Relaxed structures: Fm-3m BaS(100) on P-3m1 CaMg2As2(0001)

5 cells of BaS(100) on 6 of CaMg2As2(0001), with [011] along [11-20]; the film is strained by −0.2% and −4.0% in the plane and +1.0% along its normal. The learned potential PET-MAD placed the film on the substrate, for up to three pairs of terminations. DFT then relaxed up to 6 Å on each side of the interface, with the rest of the substrate held and the rest of the film rigid, and the same atoms of each slab alone.

The interface (36 As, 30 Ba, 18 Ca, 36 Mg and 30 S atoms), relaxed in r2SCAN+rVV10:
150
Lattice="4.3354 0 0 0 22.5276 0 0 0 51.2" pbc="T T F"
Mg 2.165 1.256 6.661
Mg 4.333 5.011 6.661
Mg 2.165 8.765 6.661
Mg 4.333 12.52 6.661
Mg 2.165 16.274 6.661
Mg 4.333 20.029 6.661
As 4.334 2.506 7.28
As 2.166 6.261 7.28
As 4.334 10.015 7.28
As 2.166 13.77 7.28
As 4.334 17.525 7.28
As 2.166 21.279 7.28
Ca 0.004 0.004 9.114
Ca 2.171 3.759 9.114
Ca 0.004 7.513 9.114
Ca 2.171 11.268 9.114
Ca 0.004 15.023 9.114
Ca 2.171 18.777 9.114
As 2.168 1.251 10.861
As 0 5.006 10.861
As 2.168 8.76 10.861
As 0 12.515 10.861
As 2.168 16.269 10.861
As 0 20.024 10.861
Mg 0 2.503 11.68
Mg 2.168 6.258 11.68
Mg 0 10.012 11.68
Mg 2.168 13.767 11.68
Mg 0 17.521 11.68
Mg 2.168 21.276 11.68
Mg 2.168 1.252 13.582
Mg 0 5.006 13.582
Mg 2.168 8.761 13.582
Mg 0 12.515 13.582
Mg 2.168 16.27 13.582
Mg 0 20.024 13.582
As 0 2.503 14.401
As 2.168 6.258 14.401
As 0 10.012 14.401
As 2.168 13.767 14.401
As 0 17.521 14.401
As 2.168 21.276 14.401
Ca 0 0 16.181
Ca 2.168 3.755 16.181
Ca 0 7.509 16.181
Ca 2.168 11.264 16.181
Ca 0 15.018 16.181
Ca 2.168 18.773 16.181
As 2.168 1.252 17.961
As 0 5.006 17.961
As 2.168 8.761 17.961
As 0 12.515 17.961
As 2.168 16.27 17.961
As 0 20.024 17.961
Mg 0 2.503 18.779
Mg 2.168 6.258 18.779
Mg 0 10.012 18.779
Mg 2.168 13.767 18.779
Mg 0 17.521 18.779
Mg 2.168 21.276 18.779
Mg 2.168 1.252 20.681
Mg 0 5.006 20.681
Mg 2.168 8.761 20.681
Mg 0 12.515 20.681
Mg 2.168 16.27 20.681
Mg 0 20.024 20.681
As 2.17 13.794 21.442
As 0.013 2.513 21.539
As 2.154 6.237 21.474
As 4.326 10 21.484
As 0.005 17.518 21.531
As 2.169 21.276 21.545
Ca 2.131 11.389 23.024
Ca 4.284 7.37 23.172
Ca 2.23 3.759 23.333
Ca 0.061 15.008 23.292
Ca 0.011 0.005 23.378
Ca 2.175 18.728 23.381
As 2.199 8.847 24.802
Mg 0.038 10.048 24.889
As 4.101 12.502 24.855
As 2.423 1.319 25.273
As 4.043 5.222 25.265
As 2.431 15.969 25.269
As 4.173 19.882 25.279
Mg 1.886 13.331 25.901
Mg 0.418 2.819 26.031
Mg 1.76 6.653 25.97
Mg 0.361 17.283 26.001
Mg 1.897 21.299 26.027
Ba 3.448 10.082 28.204
S 1.351 7.664 28.426
S 1.427 12.473 28.386
Ba 3.498 14.754 28.455
Ba 3.361 1.006 28.558
S 1.18 3.207 28.568
Ba 3.506 5.441 28.616
S 1.12 17.021 28.605
Ba 3.361 19.181 28.558
S 1.279 21.373 28.597
S 3.449 10.1 31.534
Ba 1.282 7.859 31.644
Ba 1.282 12.361 31.601
S 3.436 14.617 31.684
Ba 1.259 16.876 31.73
S 3.418 1.087 31.762
Ba 1.26 3.318 31.752
S 3.44 5.587 31.764
S 3.422 19.132 31.767
Ba 1.249 21.362 31.758
Ba 3.432 1.092 34.928
S 1.264 3.345 34.928
Ba 3.432 5.597 34.928
S 1.264 7.85 34.928
Ba 3.432 10.103 34.928
S 1.264 12.356 34.928
Ba 3.432 14.608 34.928
S 1.264 16.861 34.928
Ba 3.432 19.114 34.928
S 1.264 21.367 34.928
S 3.432 1.092 38.154
Ba 1.264 3.345 38.154
S 3.432 5.597 38.154
Ba 1.264 7.85 38.154
S 3.432 10.103 38.154
Ba 1.264 12.356 38.154
S 3.432 14.608 38.154
Ba 1.264 16.861 38.154
S 3.432 19.114 38.154
Ba 1.264 21.367 38.154
Ba 3.436 1.096 41.384
S 1.268 3.351 41.393
Ba 3.436 5.602 41.384
S 1.268 7.856 41.393
Ba 3.436 10.107 41.384
S 1.268 12.362 41.393
Ba 3.436 14.613 41.384
S 1.268 16.867 41.393
Ba 3.436 19.118 41.384
S 1.268 21.373 41.393
S 3.437 1.094 44.538
S 3.437 5.6 44.538
S 3.437 10.105 44.538
S 3.437 14.611 44.538
S 3.437 19.116 44.538
Ba 1.27 3.345 44.557
Ba 1.27 7.851 44.557
Ba 1.27 12.356 44.557
Ba 1.27 16.862 44.557
Ba 1.27 21.367 44.557

The strained slab of Fm-3m BaS(100) alone (30 Ba and 30 S atoms), relaxed in r2SCAN+rVV10:
60
Lattice="4.3354 0 0 0 22.5276 0 0 0 30.24" pbc="T T F"
Ba 3.438 1.089 7.103
S 1.268 3.344 7.122
Ba 3.436 5.595 7.105
S 1.268 7.85 7.123
Ba 3.435 10.101 7.105
S 1.267 12.356 7.121
Ba 3.435 14.607 7.102
S 1.266 16.862 7.119
Ba 3.431 19.112 7.103
S 1.268 21.366 7.12
S 3.429 1.093 10.268
Ba 1.261 3.343 10.273
S 3.428 5.598 10.269
Ba 1.261 7.849 10.274
S 3.428 10.105 10.269
Ba 1.261 12.355 10.274
S 3.429 14.611 10.269
Ba 1.262 16.86 10.274
S 3.429 19.116 10.268
Ba 1.262 21.366 10.274
Ba 3.428 1.089 13.508
S 1.26 3.342 13.508
Ba 3.428 5.595 13.508
S 1.26 7.848 13.508
Ba 3.428 10.101 13.508
S 1.26 12.353 13.508
Ba 3.428 14.606 13.508
S 1.26 16.859 13.508
Ba 3.428 19.111 13.508
S 1.26 21.364 13.508
S 3.428 1.089 16.734
Ba 1.26 3.342 16.734
S 3.428 5.595 16.734
Ba 1.26 7.848 16.734
S 3.428 10.101 16.734
Ba 1.26 12.353 16.734
S 3.428 14.606 16.734
Ba 1.26 16.859 16.734
S 3.428 19.111 16.734
Ba 1.26 21.364 16.734
Ba 3.432 1.094 19.965
S 1.263 3.348 19.974
Ba 3.432 5.599 19.965
S 1.263 7.854 19.974
Ba 3.432 10.105 19.965
S 1.263 12.359 19.974
Ba 3.432 14.61 19.965
S 1.263 16.865 19.974
Ba 3.432 19.116 19.965
S 1.263 21.37 19.974
S 3.433 1.092 23.118
Ba 1.266 3.343 23.138
S 3.433 5.598 23.118
Ba 1.266 7.848 23.138
S 3.433 10.103 23.118
Ba 1.266 12.354 23.138
S 3.433 14.609 23.118
Ba 1.266 16.86 23.138
S 3.433 19.114 23.118
Ba 1.266 21.365 23.138
